Relaxed structures from a DFT study of an O vacancy in a stack of monoclinic HfO2(001) between TaC(001) electrodes

They can include metastable forms and reference structures, such as a clean host or a free molecule. Learned potentials proposed many of the starting structures, and made any amorphous part.

A periodic cell (C65Hf60O119Ta65), relaxed in r2SCAN:
309
Lattice="11.465 0 0 0.1213 11.555 0 0.0955 0.932 28.1631" pbc="T T T"
Ta 11.367 0.486 0.037
C 10.89 2.723 0.025
C 3.846 3.561 0.005
C 1.227 5.376 0.007
Ta 3.385 5.726 0.046
Ta 5.175 8.575 0.035
Ta 9.778 9.392 0.016
C 9.167 0.07 0.065
Ta 4.247 1.348 0.075
Ta 8.794 2.345 0.093
Ta 1.607 3.157 0.091
Ta 6.097 3.957 0.087
Ta 7.956 6.663 0.059
Ta 0.871 7.588 0.064
C 4.868 10.713 0.088
Ta 7.12 11.219 0.091
Ta 10.517 4.99 0.206
Ta 5.634 6.251 2.138
C 11.359 0.495 2.231
Ta 2.088 0.927 2.218
C 4.305 1.369 2.227
Ta 6.544 1.831 2.198
C 1.667 3.15 2.239
Ta 3.893 3.594 2.241
C 6.083 4.042 2.246
C 3.468 5.818 2.216
C 7.876 6.722 2.213
C 0.849 7.603 2.228
Ta 3.049 8.043 2.219
C 5.271 8.494 2.205
Ta 7.503 8.931 2.163
C 9.691 9.389 2.215
Ta 0.424 9.849 2.233
C 2.643 10.264 2.208
C 7.068 11.155 2.24
C 8.73 2.275 2.257
Ta 10.909 2.667 2.253
Ta 8.249 4.52 2.272
C 10.511 4.947 2.253
Ta 1.313 5.382 2.265
Ta 10.106 7.216 2.253
Ta 4.843 10.707 2.259
Ta 9.298 11.575 2.253
C 2.102 0.935 4.446
Ta 4.321 1.373 4.442
C 6.516 1.825 4.45
Ta 1.649 3.158 4.449
C 3.881 3.596 4.448
Ta 6.1 4.059 4.443
Ta 3.484 5.829 4.434
C 5.675 6.267 4.434
Ta 7.868 6.725 4.445
C 3.056 8.038 4.422
C 7.481 8.935 4.444
C 0.437 9.829 4.438
C 4.848 10.709 4.445
Ta 11.373 0.512 4.461
Ta 8.72 2.276 4.465
C 10.935 2.716 4.498
C 8.306 4.497 4.452
Ta 10.515 4.935 4.461
C 1.256 5.375 4.468
C 10.097 7.163 4.473
Ta 0.848 7.59 4.474
Ta 5.276 8.485 4.452
Ta 9.687 9.377 4.463
Ta 2.637 10.255 4.462
Ta 7.057 11.146 4.451
C 9.274 11.612 4.458
Ta 8.306 4.503 6.635
Ta 3.072 7.991 6.62
Ta 0.386 9.83 6.636
Ta 4.899 10.701 6.632
C 7.071 11.166 6.648
C 11.369 0.495 6.695
Ta 2.121 0.987 6.671
C 4.306 1.377 6.657
Ta 6.496 1.832 6.701
C 8.726 2.276 6.67
C 1.677 3.158 6.701
Ta 3.856 3.617 6.657
C 6.086 4.046 6.652
C 10.514 4.945 6.702
Ta 1.272 5.345 6.682
C 3.468 5.815 6.681
Ta 5.683 6.265 6.724
C 7.885 6.712 6.655
Ta 10.059 7.177 6.712
C 0.835 7.594 6.671
C 5.276 8.488 6.663
Ta 7.507 8.947 6.737
C 9.685 9.39 6.661
C 2.644 10.258 6.662
Ta 9.269 11.595 6.667
Ta 10.943 2.715 6.786
Ta 2.634 10.174 8.716
Ta 11.431 0.491 8.848
Ta 4.255 1.286 8.826
Ta 8.728 2.295 8.818
Ta 6.045 3.987 8.812
C 8.292 4.49 8.833
Ta 7.883 6.577 8.826
Ta 0.863 7.598 8.819
C 3.046 8.017 8.842
Ta 5.231 8.559 8.807
Ta 9.759 9.493 8.822
Ta 7.08 11.258 8.804
C 2.154 0.934 8.921
C 6.487 1.842 8.931
Ta 1.699 3.196 8.905
C 3.863 3.594 8.858
Ta 10.529 4.934 8.861
Ta 3.432 5.851 8.882
C 0.463 9.826 8.861
C 4.838 10.689 8.906
C 9.305 11.633 8.909
C 1.255 5.38 8.97
C 5.673 6.239 8.978
C 10.028 7.143 9.006
C 7.51 9.01 8.972
C 10.907 2.714 9.176
O 4.402 1.453 10.943
O 7.825 6.513 10.924
O 0.299 7.696 10.904
O 8.4 2.441 10.969
O 5.699 8.397 10.954
O 9.685 9.629 11.019
O 0.932 11.676 10.988
Hf 6.407 1.876 11.131
O 1.75 2.963 11.125
O 6.048 4 11.123
O 3.72 5.679 11.055
Hf 5.797 6.026 11.145
O 7.088 11.377 11.057
Hf 7.549 9.444 11.171
O 10.309 5.056 11.31
O 2.961 8.754 11.284
Hf 10.179 3.017 11.421
Hf 9.804 7.013 11.372
Hf 2.547 1.057 11.637
Hf 10.962 10.847 12.013
Hf 2.709 4.377 12.236
Hf 1.571 7.934 12.318
O 10.276 1.18 12.406
Hf 4.515 9.11 12.423
O 8.431 8.232 12.592
O 3.618 10.931 12.628
O 1.714 6.012 12.797
O 3.258 2.498 13.201
O 5.423 7.224 13.214
O 0.793 9.634 13.178
O 6.399 9.817 13.301
O 1.487 0.645 13.502
O 6.014 1.567 13.53
O 9.206 3.16 13.481
O 11.021 7.304 13.483
O 4.223 4.823 13.659
O 1.053 3.876 13.776
O 3.223 8.476 13.911
O 10.159 10.779 13.933
O 8.068 6.065 13.973
Hf 7.296 7.886 14.213
Hf 9.531 1.257 14.339
Hf 4.921 3.082 14.446
Hf 2.471 10.56 14.371
Hf 0.428 5.723 14.474
Hf 6.262 11.359 14.682
Hf 1.68 2.242 14.757
Hf 4.149 6.643 14.833
Hf 10.837 9.035 14.82
Hf 8.494 4.425 14.887
O 11.174 1.799 15.221
O 4.303 11.075 15.168
O 6.561 3.915 15.323
O 2.092 6.327 15.322
O 8.893 8.622 15.25
O 8.145 11.76 15.445
O 10.445 4.778 15.683
O 3.545 2.47 15.789
O 5.976 7.027 15.8
O 1.288 9.412 15.765
O 6.603 9.607 16.016
O 8.902 2.563 16.072
O 11.279 7.216 16.122
O 2.076 11.876 16.058
O 4.351 4.977 16.247
O 5.778 1.085 16.413
O 3.675 7.87 16.547
O 1.291 3.328 16.574
O 10.482 10.147 16.596
O 8.208 5.389 16.791
Hf 3.823 0.562 17.013
Hf 10.754 2.912 17.017
Hf 1.693 7.531 17.045
Hf 8.473 9.797 16.956
Hf 6.199 5.128 17.157
Hf 7.501 1.654 17.325
Hf 5.396 8.505 17.392
Hf 0.776 10.822 17.41
Hf 3.019 3.933 17.464
Hf 9.933 6.245 17.452
O 11.214 1.088 17.772
O 8.954 8.009 17.811
O 4.464 10.335 17.796
O 2.172 5.771 17.92
O 8.536 11.51 18.229
O 3.862 2.204 18.363
O 10.835 4.552 18.368
O 6.273 6.826 18.447
O 1.708 9.153 18.399
O 9.266 2.5 18.64
O 7.05 9.412 18.645
O 2.472 11.687 18.622
O 0.153 7.107 18.745
O 4.823 4.736 18.816
O 6.503 1.301 19.146
O 4.303 8.195 19.219
O 1.959 3.624 19.258
O 11.235 10.539 19.251
O 8.943 5.964 19.361
Hf 10.12 0.772 19.571
Hf 3.371 10.006 19.618
Hf 5.646 3.052 19.7
Hf 1.079 5.44 19.69
Hf 7.937 7.738 19.675
Hf 2.384 1.766 19.985
Hf 9.355 4.109 20.02
Hf 7.106 11.046 19.998
Hf 4.828 6.452 20.131
Hf 0.185 8.741 20.108
O 0.37 1.49 20.381
O 9.648 8.537 20.389
O 5.107 10.735 20.409
O 7.366 3.718 20.51
O 2.834 6.048 20.541
O 4.254 2.083 20.934
O 8.97 11.29 20.876
O 11.232 4.383 20.984
O 6.71 6.686 21.092
O 2.092 9.02 21.053
O 9.575 2.211 21.237
O 2.798 11.48 21.194
O 7.347 9.201 21.27
O 0.576 6.83 21.384
O 5.163 4.502 21.55
O 2.006 2.8 21.835
O 4.415 7.608 21.831
O 6.731 12.209 21.844
O 9.033 4.941 21.974
O 11.26 9.736 21.98
Hf 4.717 11.816 22.187
Hf 11.46 2.485 22.251
Hf 2.467 7.183 22.321
Hf 9.205 9.503 22.267
Hf 7.08 4.768 22.379
Hf 8.304 1.448 22.629
Hf 3.668 3.482 22.618
Hf 10.796 5.721 22.713
Hf 1.554 10.537 22.672
O 9.648 7.478 22.797
Hf 6.153 8.165 22.769
O 0.602 12.293 23.09
O 3.132 5.431 23.151
O 5.3 10.098 23.172
O 4.542 1.873 23.513
O 7.248 3.052 23.48
O 9.16 11.3 23.455
O 0.221 4.044 23.569
O 6.94 6.352 23.717
O 2.429 8.841 23.724
O 3.24 11.426 23.693
O 9.939 2.158 23.852
O 7.847 9.009 23.88
O 1.04 6.667 24.055
O 4.969 7.93 24.418
O 2.776 3.333 24.526
O 9.819 5.4 24.613
Hf 8.805 7.135 24.645
O 0.593 10.347 24.596
Hf 4.064 9.781 24.799
Hf 10.701 11.816 24.811
Hf 2.262 5.242 25.034
Hf 3.253 1.461 25.173
Hf 0.696 8.444 25.159
O 10.311 8.171 25.291
Hf 10.623 3.555 25.418
Hf 6.774 2.725 25.924
Hf 5.676 6.694 25.887
Hf 7.616 10.161 25.885
O 7.243 12.172 25.929
O 11.373 1.662 25.99
O 6.193 4.77 25.997
O 3.597 6.355 25.998
O 4.763 2.148 26.125
O 8.761 3.17 26.122
O 0.919 4.36 26.135
O 7.56 7.754 26.105
O 5.581 9.804 26.078
O 9.625 10.647 26.056
O 3.113 11.183 26.082
C 2.209 1.877 28.015
C 6.641 2.742 28.128
C 5.727 7.145 28.067
C 3.167 8.971 28.075
C 7.594 9.914 28.08
C 0.546 10.767 28.094
C 8.417 5.445 28.159
C 10.189 8.095 28.157
Ta 2.715 11.206 28.155

A periodic cell (C65Hf60O119Ta65), relaxed in HSE06:
309
Lattice="11.465 0 0 0.1213 11.555 0 0.0955 0.932 28.1631" pbc="T T T"
Ta 11.361 0.489 0.048
C 10.892 2.723 0.033
C 3.841 3.561 0.012
C 8.322 4.514 0.007
C 1.222 5.374 0.017
C 10.088 7.163 0.004
Ta 5.163 8.584 0.047
Ta 9.779 9.389 0.029
Ta 2.615 10.274 0.005
C 9.158 0.069 0.076
Ta 4.237 1.351 0.088
Ta 8.792 2.345 0.106
Ta 1.597 3.159 0.102
Ta 6.1 3.952 0.099
Ta 3.381 5.723 0.061
Ta 7.955 6.66 0.071
Ta 0.868 7.587 0.079
C 4.862 10.711 0.099
Ta 7.117 11.225 0.102
Ta 10.513 4.989 0.218
C 11.353 0.496 2.236
Ta 2.077 0.934 2.233
C 4.3 1.369 2.228
Ta 6.547 1.831 2.203
C 1.662 3.151 2.244
Ta 3.889 3.6 2.248
C 3.463 5.817 2.223
Ta 5.621 6.248 2.15
C 7.87 6.722 2.217
C 0.846 7.602 2.235
Ta 3.04 8.035 2.224
C 5.266 8.496 2.21
Ta 7.505 8.931 2.18
C 9.688 9.388 2.221
Ta 0.414 9.853 2.236
C 2.638 10.265 2.212
C 7.064 11.154 2.247
C 8.726 2.275 2.262
Ta 10.899 2.665 2.256
C 6.079 4.041 2.251
Ta 8.242 4.524 2.282
C 10.506 4.947 2.257
Ta 1.314 5.374 2.274
Ta 10.109 7.217 2.258
Ta 4.84 10.708 2.271
Ta 9.296 11.569 2.261
C 2.094 0.935 4.442
Ta 4.319 1.367 4.439
C 6.508 1.824 4.447
Ta 1.634 3.158 4.447
C 3.874 3.596 4.446
Ta 6.102 4.053 4.438
C 8.301 4.497 4.449
Ta 3.481 5.835 4.43
C 5.668 6.267 4.43
Ta 7.858 6.721 4.446
C 3.049 8.037 4.42
C 7.478 8.934 4.443
C 0.432 9.831 4.437
C 4.842 10.709 4.443
Ta 11.364 0.511 4.458
Ta 8.717 2.279 4.463
C 10.932 2.714 4.495
Ta 10.505 4.936 4.46
C 1.251 5.373 4.467
C 10.093 7.163 4.472
Ta 0.854 7.591 4.471
Ta 5.257 8.489 4.457
Ta 9.695 9.375 4.463
Ta 2.624 10.246 4.46
Ta 7.056 11.15 4.453
C 9.27 11.611 4.455
C 4.301 1.376 6.647
Ta 3.84 3.608 6.64
C 6.08 4.045 6.64
Ta 8.311 4.509 6.619
C 7.879 6.71 6.643
Ta 3.068 7.996 6.614
Ta 0.377 9.823 6.633
Ta 4.9 10.708 6.617
C 7.065 11.167 6.639
C 11.362 0.493 6.689
Ta 2.124 0.987 6.652
Ta 6.479 1.837 6.689
C 8.72 2.275 6.661
C 1.67 3.158 6.692
C 10.507 4.945 6.69
Ta 1.257 5.344 6.668
C 3.462 5.815 6.672
Ta 5.688 6.257 6.711
Ta 10.045 7.176 6.708
C 0.828 7.592 6.668
C 5.271 8.488 6.66
Ta 7.507 8.944 6.722
C 9.68 9.389 6.655
C 2.638 10.256 6.65
Ta 9.252 11.585 6.652
Ta 10.945 2.722 6.779
Ta 2.619 10.174 8.697
Ta 11.421 0.498 8.831
Ta 4.245 1.284 8.809
Ta 8.718 2.291 8.796
C 3.856 3.592 8.834
Ta 6.049 3.981 8.795
C 8.283 4.486 8.818
Ta 7.855 6.569 8.803
Ta 0.877 7.595 8.811
C 3.038 8.017 8.84
Ta 5.206 8.559 8.792
Ta 9.767 9.504 8.809
Ta 7.077 11.257 8.786
C 2.147 0.935 8.901
C 6.478 1.835 8.908
Ta 1.693 3.202 8.891
Ta 10.509 4.92 8.851
C 1.25 5.376 8.95
Ta 3.438 5.85 8.863
C 0.458 9.829 8.859
C 4.829 10.688 8.887
C 9.299 11.631 8.895
C 5.66 6.237 8.956
C 10.015 7.146 8.986
C 7.504 9.009 8.954
C 10.904 2.71 9.152
O 4.395 1.443 10.921
O 8.388 2.431 10.948
O 7.811 6.499 10.9
O 0.305 7.678 10.894
O 5.696 8.396 10.94
O 3.718 5.654 11.037
O 9.682 9.64 11.006
O 7.077 11.368 11.028
O 0.927 11.693 10.98
Hf 6.396 1.868 11.104
O 1.776 2.97 11.11
O 6.046 3.994 11.084
Hf 5.788 6.021 11.116
Hf 7.548 9.438 11.147
O 10.299 5.047 11.249
Hf 9.796 7.005 11.295
O 2.969 8.723 11.294
Hf 10.157 3.01 11.402
Hf 2.545 1.061 11.633
Hf 10.961 10.852 12
Hf 2.715 4.376 12.247
Hf 1.562 7.932 12.321
O 10.272 1.184 12.398
Hf 4.516 9.103 12.42
O 8.432 8.216 12.559
O 3.612 10.922 12.621
O 1.744 6.023 12.822
O 3.266 2.504 13.2
O 5.427 7.227 13.211
O 0.796 9.646 13.17
O 6.403 9.814 13.3
O 1.504 0.655 13.502
O 6.014 1.57 13.529
O 9.211 3.159 13.476
O 11.067 7.316 13.51
O 4.239 4.821 13.66
O 1.073 3.885 13.778
O 3.227 8.484 13.914
O 10.169 10.786 13.921
O 8.078 6.056 13.972
Hf 7.312 7.871 14.187
Hf 9.544 1.26 14.336
Hf 4.932 3.08 14.447
Hf 2.479 10.562 14.366
Hf 0.45 5.73 14.492
Hf 6.269 11.355 14.687
Hf 1.689 2.246 14.761
Hf 4.157 6.646 14.837
Hf 10.845 9.04 14.818
Hf 8.506 4.422 14.893
O 11.185 1.809 15.223
O 8.895 8.631 15.24
O 4.308 11.084 15.168
O 6.571 3.916 15.326
O 2.11 6.325 15.344
O 8.151 11.779 15.432
O 10.453 4.783 15.687
O 3.552 2.474 15.791
O 5.982 7.044 15.796
O 1.291 9.419 15.766
O 6.612 9.631 16.031
O 8.917 2.566 16.073
O 11.295 7.215 16.135
O 2.086 11.877 16.057
O 4.366 4.982 16.253
O 5.787 1.085 16.412
O 3.685 7.874 16.548
O 1.302 3.335 16.574
O 10.488 10.152 16.589
O 8.217 5.394 16.785
Hf 3.833 0.567 17.011
Hf 10.767 2.915 17.018
Hf 8.485 9.797 16.955
Hf 1.708 7.534 17.051
Hf 6.213 5.131 17.156
Hf 7.508 1.661 17.327
Hf 5.403 8.515 17.393
Hf 0.782 10.825 17.41
Hf 3.028 3.941 17.469
Hf 9.941 6.248 17.458
O 11.224 1.09 17.777
O 8.962 8.011 17.814
O 4.468 10.34 17.803
O 2.183 5.775 17.935
O 8.536 11.513 18.226
O 3.864 2.209 18.366
O 10.836 4.554 18.372
O 6.273 6.833 18.447
O 1.71 9.159 18.403
O 9.279 2.497 18.641
O 2.481 11.688 18.622
O 7.063 9.41 18.651
O 4.835 4.739 18.82
O 0.165 7.105 18.755
O 6.51 1.3 19.144
O 4.308 8.198 19.218
O 11.234 10.536 19.243
O 1.964 3.623 19.257
O 8.944 5.962 19.354
Hf 10.126 0.768 19.569
Hf 3.374 10.006 19.618
Hf 5.65 3.051 19.699
Hf 1.085 5.438 19.696
Hf 7.941 7.735 19.675
Hf 2.385 1.765 19.99
Hf 9.357 4.109 20.021
Hf 7.106 11.045 20.002
Hf 4.828 6.457 20.132
Hf 0.185 8.743 20.114
O 0.375 1.481 20.391
O 9.65 8.533 20.399
O 5.11 10.732 20.419
O 7.37 3.717 20.515
O 2.839 6.048 20.553
O 4.254 2.084 20.938
O 8.967 11.298 20.876
O 11.232 4.385 20.988
O 6.705 6.689 21.09
O 2.09 9.022 21.058
O 9.584 2.212 21.239
O 2.806 11.477 21.197
O 7.356 9.198 21.276
O 0.586 6.824 21.392
O 5.168 4.494 21.556
O 2.008 2.802 21.833
O 4.418 7.606 21.835
O 6.732 12.204 21.844
O 9.035 4.951 21.965
O 11.262 9.745 21.972
Hf 4.721 11.811 22.191
Hf 11.465 2.481 22.254
Hf 2.473 7.181 22.326
Hf 9.21 9.501 22.268
Hf 7.085 4.769 22.374
Hf 8.308 1.447 22.624
Hf 3.668 3.481 22.62
Hf 10.795 5.719 22.718
Hf 1.553 10.54 22.68
O 9.66 7.482 22.811
Hf 6.154 8.168 22.778
O 0.61 12.297 23.11
O 3.135 5.426 23.163
O 5.3 10.096 23.189
O 4.535 1.868 23.515
O 7.255 3.051 23.465
O 9.162 11.3 23.457
O 0.208 4.038 23.572
O 6.944 6.355 23.715
O 2.425 8.845 23.73
O 3.245 11.417 23.7
O 9.939 2.146 23.858
O 7.852 9.002 23.886
O 1.055 6.664 24.065
O 4.971 7.929 24.428
O 2.78 3.329 24.527
O 9.817 5.4 24.609
Hf 8.803 7.136 24.649
O 0.574 10.335 24.587
Hf 4.061 9.777 24.811
Hf 10.695 11.813 24.819
Hf 2.271 5.237 25.047
Hf 3.265 1.461 25.174
Hf 0.689 8.438 25.162
O 10.312 8.155 25.309
Hf 10.621 3.552 25.424
Hf 5.674 6.7 25.908
Hf 7.612 10.157 25.911
O 11.357 1.661 26.004
Hf 6.774 2.729 25.956
O 6.196 4.778 26.02
O 3.603 6.352 26.013
O 7.233 12.167 25.966
O 4.761 2.157 26.14
O 8.759 3.173 26.135
O 0.92 4.355 26.137
O 7.563 7.753 26.119
O 5.577 9.791 26.097
O 9.614 10.648 26.069
O 3.119 11.193 26.088
C 2.203 1.877 28.039
C 6.636 2.743 28.147
C 5.727 7.144 28.086
C 3.165 8.974 28.085
C 7.589 9.912 28.101
C 0.54 10.769 28.104
